Relaxed structures: In0.0625Al0.4375Ga0.5N/In0.0625Ga0.9375N on GaN(0001)

Each layer is strained to the substrate's lattice, and an alloy is one quasirandom cell.

A superlattice of the two layers (Al12Ga32In4N48), relaxed in r2SCAN:
96
Lattice="6.364 0 0 -3.182 5.5114 0 0 0 31.063" pbc="T T T"
N 4.636 0.839 0.648
N 1.737 0.842 0.652
N 3.183 3.675 0.696
N 0.007 3.84 0.653
In 0.004 1.839 1.263
Al 3.189 1.83 1.293
Al -1.581 4.599 1.28
Al 1.588 4.602 1.293
N 3.219 1.856 3.205
N -1.623 4.575 3.176
N 1.625 4.616 3.205
N -0.032 1.819 3.379
Al 3.185 3.676 3.805
Ga 1.606 0.906 3.868
Al 4.761 0.912 3.857
Ga -0.003 3.694 3.868
N 4.795 0.931 5.744
N 3.219 3.696 5.7
N 1.563 0.892 5.817
N -0.037 3.663 5.817
Al -0.008 1.832 6.369
Ga 3.185 1.849 6.368
Al -1.602 4.586 6.375
Ga 1.603 4.59 6.368
N -0.006 1.834 8.284
N 3.18 1.849 8.305
N -1.609 4.583 8.259
N 1.601 4.585 8.305
Ga 1.599 0.903 8.917
Ga 4.758 0.91 8.928
Ga -0.009 3.689 8.917
Ga 3.183 3.675 8.964
N 1.716 0.845 10.863
N 4.646 0.846 10.864
N 3.18 3.673 10.933
N -0.002 3.819 10.862
In -0.001 1.837 11.534
Al 3.183 1.829 11.498
Al -1.588 4.594 11.492
Al 1.584 4.598 11.498
N 3.216 1.86 13.408
N -1.632 4.569 13.391
N 1.627 4.611 13.408
N -0.038 1.815 13.654
Al 3.178 3.672 14.037
Ga 1.627 0.895 14.078
Al 4.733 0.895 14.074
Ga -0.002 3.718 14.078
N 4.653 0.849 15.942
N 1.69 0.854 16.003
N 3.176 3.671 15.966
N -0.006 3.792 16.003
In -0.02 1.826 16.673
Ga 3.182 1.834 16.668
Ga -1.601 4.587 16.679
Ga 1.589 4.594 16.668
N 3.184 1.838 18.639
N -1.595 4.59 18.646
N 1.593 4.594 18.639
N -0.003 1.835 18.797
Ga 1.605 0.911 19.32
Ga 4.759 0.91 19.328
Ga 0.001 3.69 19.32
Ga 3.18 3.673 19.291
N 3.183 3.675 21.247
N 1.601 0.915 21.273
N 4.767 0.915 21.278
N 0.002 3.684 21.273
Ga 0.003 1.838 21.896
Ga 3.183 1.844 21.905
Ga -1.594 4.591 21.902
Ga 1.598 4.59 21.905
N 0.004 1.839 23.867
N 3.185 1.849 23.852
N -1.596 4.59 23.85
N 1.603 4.59 23.852
Ga 1.605 0.914 24.483
Ga 4.765 0.914 24.483
Ga 0.003 3.689 24.483
Ga 3.186 3.677 24.51
N 1.683 0.87 26.423
N 4.691 0.871 26.423
N 0.004 3.778 26.423
N 3.187 3.677 26.475
Ga 3.187 1.835 27.11
Ga -1.583 4.598 27.112
Ga 1.592 4.598 27.11
In 0.005 1.84 27.186
N 3.186 1.847 29.078
N -1.593 4.592 29.082
N 1.602 4.592 29.078
N 0.005 1.84 29.319
Ga 1.637 0.899 29.779
Ga 4.736 0.897 29.777
Ga 0.006 3.724 29.779
Ga 3.185 3.676 29.761

A superlattice of the two layers (Al11Ga35In2N48), relaxed in r2SCAN:
96
Lattice="6.364 0 0 -3.182 5.5114 0 0 0 31.063" pbc="T T T"
N -0.034 1.818 0.649
N 3.216 1.858 0.688
N -1.626 4.573 0.659
N 1.626 4.612 0.688
Ga 1.585 0.919 1.283
Al 4.777 0.921 1.27
Ga -0.003 3.669 1.283
Al 3.184 3.675 1.27
N 1.556 0.901 3.245
N 4.815 0.943 3.168
N -0.033 3.652 3.245
N 3.222 3.697 3.158
Al -0.002 1.836 3.832
Ga 3.191 1.847 3.804
Al -1.596 4.59 3.81
Ga 1.604 4.595 3.804
N 0 1.837 5.744
N -1.6 4.587 5.703
N 3.188 1.851 5.75
N 1.606 4.591 5.75
Ga 1.609 0.906 6.371
Ga 4.761 0.911 6.387
Ga -0.002 3.696 6.371
Ga 3.19 3.679 6.415
N 1.725 0.847 8.321
N 4.65 0.848 8.328
N 0.005 3.826 8.321
N 3.185 3.676 8.401
In 0.008 1.842 8.986
Al 3.188 1.827 8.973
Al -1.579 4.6 8.962
Al 1.586 4.603 8.973
N 3.218 1.853 10.897
N -1.62 4.576 10.869
N 1.622 4.616 10.897
N -0.031 1.819 11.096
Al 3.185 3.676 11.505
Ga 1.611 0.904 11.575
Al 4.756 0.909 11.56
Ga -0.003 3.699 11.575
N 3.217 3.695 13.414
N 1.565 0.89 13.527
N 4.79 0.928 13.451
N -0.038 3.666 13.527
Al -0.009 1.832 14.068
Ga 3.184 1.844 14.092
Al -1.6 4.588 14.095
Ga 1.598 4.592 14.092
N -0.007 1.833 15.973
N 3.18 1.839 16.041
N -1.6 4.588 15.989
N 1.591 4.591 16.041
Ga 1.578 0.915 16.648
Ga -0.01 3.665 16.648
Ga 4.778 0.922 16.664
Ga 3.184 3.676 16.669
N 1.583 0.917 18.612
N 4.774 0.919 18.622
N -0.005 3.668 18.612
N 3.181 3.674 18.617
Ga -0.002 1.836 19.273
Ga 3.177 1.838 19.251
Ga -1.596 4.59 19.254
Ga 1.589 4.588 19.251
N -0.002 1.836 21.242
N 3.179 1.844 21.208
N -1.6 4.588 21.21
N 1.595 4.587 21.208
Ga 1.604 0.908 21.853
Ga 4.756 0.909 21.85
Ga -0.002 3.691 21.853
Ga 3.18 3.673 21.876
N 1.682 0.864 23.796
N 4.679 0.865 23.793
N -0.002 3.781 23.796
N 3.181 3.674 23.858
In -0.001 1.836 24.541
Ga 3.181 1.827 24.498
Ga -1.584 4.597 24.502
Ga 1.582 4.597 24.498
N 3.182 1.834 26.48
N -1.588 4.595 26.485
N 1.588 4.595 26.48
N 0 1.837 26.662
Ga 3.181 3.673 27.131
Ga 1.61 0.91 27.181
Ga 4.754 0.908 27.179
Ga 0.002 3.695 27.181
N 1.603 0.915 29.139
N 4.761 0.912 29.134
N 0.003 3.687 29.139
N 3.18 3.673 29.102
Ga -0.001 1.836 29.751
Ga 3.184 1.842 29.782
Ga -1.595 4.59 29.769
Ga 1.597 4.592 29.782
